Relaxed surfaces of Ni6GeP2 (P-62c)

Miller indices refer to the conventional cell with roughly a = 5.9 Å, c = 6.6 Å. A slab's termination, or an adsorbate's site, needn't be the most stable one. Unless it was free, the lattice is the bulk crystal's, which may come from another functional.

A (11-22) slab (10 Ge, 60 Ni and 20 P atoms), relaxed in r2SCAN with the first 30 atoms held:
90
Lattice="8.8948 0 0 0 10.2462 0 0 0 23.9198" pbc="T T F"
Ni 1.704 2.021 10.07
Ni 6.152 3.102 10.07
Ni 6.152 7.144 10.07
Ni 1.704 8.226 10.07
Ge 8.168 1.708 10.303
Ge 3.72 3.415 10.303
P 3.72 6.831 10.303
P 8.168 8.538 10.303
P 4.96 0 11.408
Ni 2.721 0.089 11.426
Ni 7.168 5.034 11.426
P 0.513 5.123 11.408
Ni 0.098 0 11.874
Ni 4.545 5.123 11.874
Ni 2.305 6.38 11.893
Ni 6.752 8.989 11.893
Ni 6.649 1.347 12.009
Ni 2.202 3.776 12.009
Ni 4.185 2.021 12.279
Ni 8.632 3.102 12.279
Ni 8.632 7.144 12.279
Ni 4.185 8.226 12.279
P 1.753 1.708 12.512
P 6.201 3.415 12.512
Ge 6.201 6.831 12.512
Ge 1.753 8.538 12.512
P 7.441 0 13.617
P 2.993 5.123 13.617
Ni 0.753 5.212 13.635
Ni 5.201 10.157 13.635
P 8.833 0.031 7.077
P 4.386 5.092 7.077
Ni 6.703 0.115 7.159
Ni 2.255 5.008 7.159
Ni 6.177 6.33 7.543
Ni 1.73 9.039 7.543
Ni 4.083 0.136 7.627
Ni 1.666 1.321 7.602
Ni 6.113 3.802 7.602
Ni 8.531 4.987 7.627
Ge 1.052 6.863 7.742
Ge 5.499 8.506 7.742
P 5.588 1.752 7.923
Ni 8.087 2.044 7.947
Ni 3.639 3.079 7.947
P 1.14 3.371 7.923
Ni 3.545 7.01 8.061
Ni 7.993 8.36 8.061
P 2.525 0.019 9.153
P 6.972 5.104 9.153
Ni 4.728 5.184 9.318
Ni 0.281 10.185 9.318
Ni 2.073 5.228 9.705
Ni 6.52 10.141 9.705
Ni 4.336 1.289 9.753
Ni 8.784 3.834 9.753
Ni 8.645 6.479 9.778
Ni 4.198 8.89 9.778
Ni 0.354 1.24 14.118
Ni 4.801 3.883 14.118
Ni 7.024 5.147 14.065
Ni 2.577 10.222 14.065
Ni 4.688 6.439 14.201
Ni 0.241 8.93 14.201
Ni 6.675 1.986 14.408
Ni 2.228 3.137 14.408
Ni 2.223 7.113 14.448
Ni 6.67 8.257 14.448
Ge 4.213 1.684 14.739
Ge 8.66 3.439 14.739
P 8.687 6.815 14.782
P 4.24 8.554 14.782
Ni 7.627 0.065 15.889
Ni 3.18 5.058 15.889
P 5.405 5.135 16.032
P 0.958 10.234 16.032
Ni 0.613 5.148 16.245
Ni 7.165 6.394 16.243
Ni 2.717 8.976 16.243
Ni 5.06 10.221 16.245
Ni 2.615 1.343 16.323
Ni 7.063 3.78 16.323
Ni 4.682 7.225 16.523
Ni 0.234 8.144 16.523
Ni 0.218 2.083 16.573
Ni 4.666 3.04 16.573
P 6.528 1.752 16.772
P 2.081 3.371 16.772
Ge 2.188 6.875 17.018
Ge 6.635 8.494 17.018

A (10-11) slab (6 Ge, 36 Ni and 12 P atoms), relaxed in r2SCAN with the first 18 atoms held:
54
Lattice="5.9156 0 0 2.9578 8.3886 0 0 0 25.4934" pbc="T T F"
Ni 4.461 0.761 11.047
Ni 7.082 6.656 11.562
P 5.916 4.489 11.652
Ni 2.129 0.048 11.971
P 2.958 2.131 11.99
Ni 6.54 2.131 11.99
Ni 2.129 4.214 12.009
P 2.958 8.162 12.328
Ni 4.124 5.995 12.418
Ni 4.461 3.501 12.934
Ni 4.124 0.897 13.59
Ge 5.916 7.119 13.68
P 2.958 4.761 14.018
Ni 6.54 4.761 14.018
Ni 8.199 6.898 13.966
Ni 2.284 2.624 14.071
Ni 1.167 0.236 14.447
Ge 5.916 2.403 14.356
P 2.914 1.966 7.512
Ni 0.879 1.298 7.599
P 3.05 7.624 7.625
Ni 1.998 3.938 7.675
P 5.874 5.034 7.852
Ni 3.757 5.558 7.892
Ni 5.204 7.557 7.968
Ni 4.691 3.145 8.071
Ni 4.358 0.561 8.403
Ni 7.378 6.436 8.678
Ge 5.92 1.838 9.62
Ni 6.778 3.978 9.721
Ni 2.361 1.634 9.799
P 5.985 7.851 9.93
Ni 5.204 5.808 10.031
Ni 3.541 7.779 10.037
Ge 2.917 5.313 10.091
Ni 4.22 3.341 10.541
Ni 4.463 6.001 15.033
Ni 4.073 3.508 15.59
P 2.911 1.353 15.745
Ni 5.1 1.041 15.962
Ni 2.171 5.283 16.012
Ni 6.52 7.406 16.003
P 2.978 7.356 16.121
P 5.888 4.961 16.332
Ni 1.254 2.899 16.604
Ni 1.451 0.398 17.091
Ni 4.296 6.17 17.505
Ni 3.555 1.786 17.791
Ni 5.166 3.735 17.945
P 5.773 1.69 18.032
Ge 2.9 4.154 18.068
Ni 6.879 5.587 18.126
Ni 8.104 7.953 18.053
Ge 5.865 7.671 18.54

A (10-12) slab (8 Ge, 48 Ni and 16 P atoms), relaxed in r2SCAN:
72
Lattice="5.9156 0 0 0 12.2109 0 0 0 25.0301" pbc="T T F"
Ni 1.213 5.627 7.541
Ni 1.578 2.987 7.598
Ni 3.989 11.749 7.571
Ge 0.041 7.666 7.715
Ni 2.284 7.938 7.937
P 2.973 1.433 8.032
Ni 5.037 1.975 8.011
P 5.699 4.012 7.97
P 2.984 9.907 8.245
Ni 3.55 3.979 8.381
Ni 0.671 9.808 8.538
Ge 0.064 12.144 8.527
P 2.939 6.098 8.791
Ni 5.095 5.842 9.027
Ni 2.226 11.84 9.136
Ni 4.3 8.231 9.361
Ni 1.086 1.824 9.664
Ni 1.456 4.565 9.697
Ni 4.487 10.675 9.8
Ni 1.167 7.127 10.086
Ni 4.13 1.015 10.167
Ni 5.209 3.421 10.367
Ni 2.2 9.6 10.46
Ge 2.935 3.075 10.617
P 0.027 9.266 10.643
Ni 3.583 5.453 11.032
P 5.902 5.422 11.064
Ni 0.63 11.577 11.131
P 2.976 11.553 11.184
Ge 2.999 7.759 11.55
P 5.891 1.694 11.613
Ni 5.259 7.496 11.759
Ni 2.115 1.295 11.935
Ni 1.102 3.694 12.217
Ni 4.173 9.861 12.216
Ni 4.486 0.315 12.531
Ni 1.528 6.226 12.5
Ni 4.059 2.848 12.813
Ni 1.216 8.892 12.814
Ni 5.073 5.247 13.096
Ni 2.301 11.257 13.272
P 2.933 4.847 13.417
Ge 0.041 10.993 13.48
P 0.018 7.199 13.847
Ni 3.588 7.175 13.899
Ni 0.626 1.088 13.998
P 2.944 1.12 13.966
Ge 5.893 3.466 14.414
P 2.985 9.486 14.387
Ni 5.158 9.152 14.57
Ni 2.252 3.12 14.663
Ni 1.172 5.527 14.863
Ni 4.125 11.625 14.944
Ni 1.529 8.077 15.231
Ni 4.414 1.976 15.333
Ni 4.044 4.717 15.367
Ni 1.342 10.522 15.669
Ni 5.184 6.913 15.894
Ni 2.137 0.7 16.003
P 5.897 0.444 16.239
Ge 3.022 6.608 16.503
Ni 3.629 8.944 16.492
Ni 0.592 2.562 16.649
P 0.026 8.846 16.785
Ni 2.08 4.566 17.019
P 0.015 5.108 16.998
P 2.741 2.529 17.06
Ni 5.242 10.814 17.093
Ge 2.999 11.086 17.315
Ni 4.536 3.554 17.432
Ni 4.171 0.914 17.489
Ni 1.031 7.003 17.459

A (11-23) slab (12 Ge, 72 Ni and 24 P atoms), relaxed in r2SCAN with the first 45 atoms held:
108
Lattice="10.2462 0 0 5.1231 11.0842 0 0 0 25.0734" pbc="T T F"
Ni 5.123 5.471 10.535
P 1.708 2.608 10.604
Ge 8.538 2.608 10.604
Ni 5.034 8.13 10.619
Ni 8.226 5.037 10.86
Ni 12.267 5.037 10.86
Ni 8.989 7.63 10.993
P 5.123 10.329 11.047
Ni 11.593 7.506 11.086
Ni 10.246 9.829 11.421
Ni 5.212 1.404 11.505
P 3.415 6.966 11.49
Ge 6.831 6.966 11.49
Ni 7.144 9.395 11.746
Ni 13.349 9.395 11.746
Ni 1.257 0.904 11.88
P 5.123 3.603 11.933
Ni 8.9 0.78 11.972
Ni 10.246 3.103 12.308
Ge 3.415 0.24 12.376
P 6.831 0.24 12.376
Ni 10.157 5.763 12.391
Ni 3.102 2.669 12.632
Ni 7.144 2.669 12.632
Ni 3.866 5.262 12.766
P 10.246 7.961 12.82
Ni 6.47 5.138 12.859
Ni 5.123 7.461 13.194
P 8.538 4.598 13.263
Ge 11.954 4.598 13.263
Ni 5.212 10.121 13.277
Ni 8.226 7.027 13.519
Ni 12.267 7.027 13.519
P 10.246 1.235 13.706
Ni 8.9 9.496 13.745
Ni 11.503 9.62 13.652
Ni 5.123 0.735 14.08
P 6.831 8.956 14.149
Ge 13.662 8.956 14.149
Ni 5.034 3.395 14.164
Ni 2.021 0.301 14.405
Ni 8.226 0.301 14.405
Ni 8.989 2.894 14.538
Ni 1.347 2.77 14.631
P 5.123 5.593 14.592
Ni 10.117 2.002 7.328
Ni 5.119 10.45 7.376
P 10.196 4.118 7.563
Ge 1.766 0.772 7.784
Ni 6.677 1.536 7.948
P 8.602 0.662 7.986
Ni 5.238 6.295 8.138
Ni 5.298 3.685 8.167
Ni 8.211 3.332 8.323
P 5.163 8.415 8.297
Ni 1.867 3.097 8.406
Ni 11.464 5.703 8.387
Ge 3.392 4.992 8.481
Ni 8.935 5.713 8.452
P 6.88 5.089 8.769
Ni 10.102 7.903 8.884
Ni 10.147 10.605 9.021
P 4.997 1.661 9.191
Ni 13.44 7.308 9.232
Ni 7.169 7.481 9.153
Ni 6.512 9.958 9.331
Ni 14.068 9.98 9.305
Ge 11.93 9.206 9.38
P 8.546 9.311 9.6
Ni 10.26 1.102 9.724
Ni 3.005 0.816 9.857
Ni 10.293 3.83 9.854
Ni 7.126 0.507 10.136
P 10.253 6.026 10.138
Ni 3.763 3.232 10.184
Ni 6.415 3.264 10.196
Ni 10.149 5.148 14.884
Ge 6.815 2.197 15.048
Ni 10.296 7.716 15.035
P 3.433 2.194 15.093
Ni 3.123 4.662 15.199
Ni 7.135 4.688 15.177
Ni 6.414 7.194 15.445
Ni 3.825 7.146 15.468
P 10.216 9.849 15.63
Ni 5.327 9.415 15.79
Ni 10.184 0.849 15.945
P 11.918 6.573 15.983
Ni 8.157 9.031 16.022
Ni 12.208 8.922 16.064
Ni 3.859 0.404 16.236
Ge 8.656 6.635 16.215
Ni 6.458 0.284 16.304
P 10.247 2.945 16.571
Ni 5.1 2.543 16.685
Ni 5.101 5.034 16.713
P 13.601 10.773 16.77
Ni 2.053 2.121 16.894
Ni 11.523 4.625 16.895
Ge 6.905 10.807 16.95
Ni 8.186 2.067 16.954
Ni 8.863 4.476 16.992
P 5.171 7.244 17.402
P 6.861 3.853 17.455
Ni 6.99 6.081 17.646
Ni 3.122 6.279 17.578
Ni 14.017 8.803 17.572
Ge 3.306 3.903 17.731
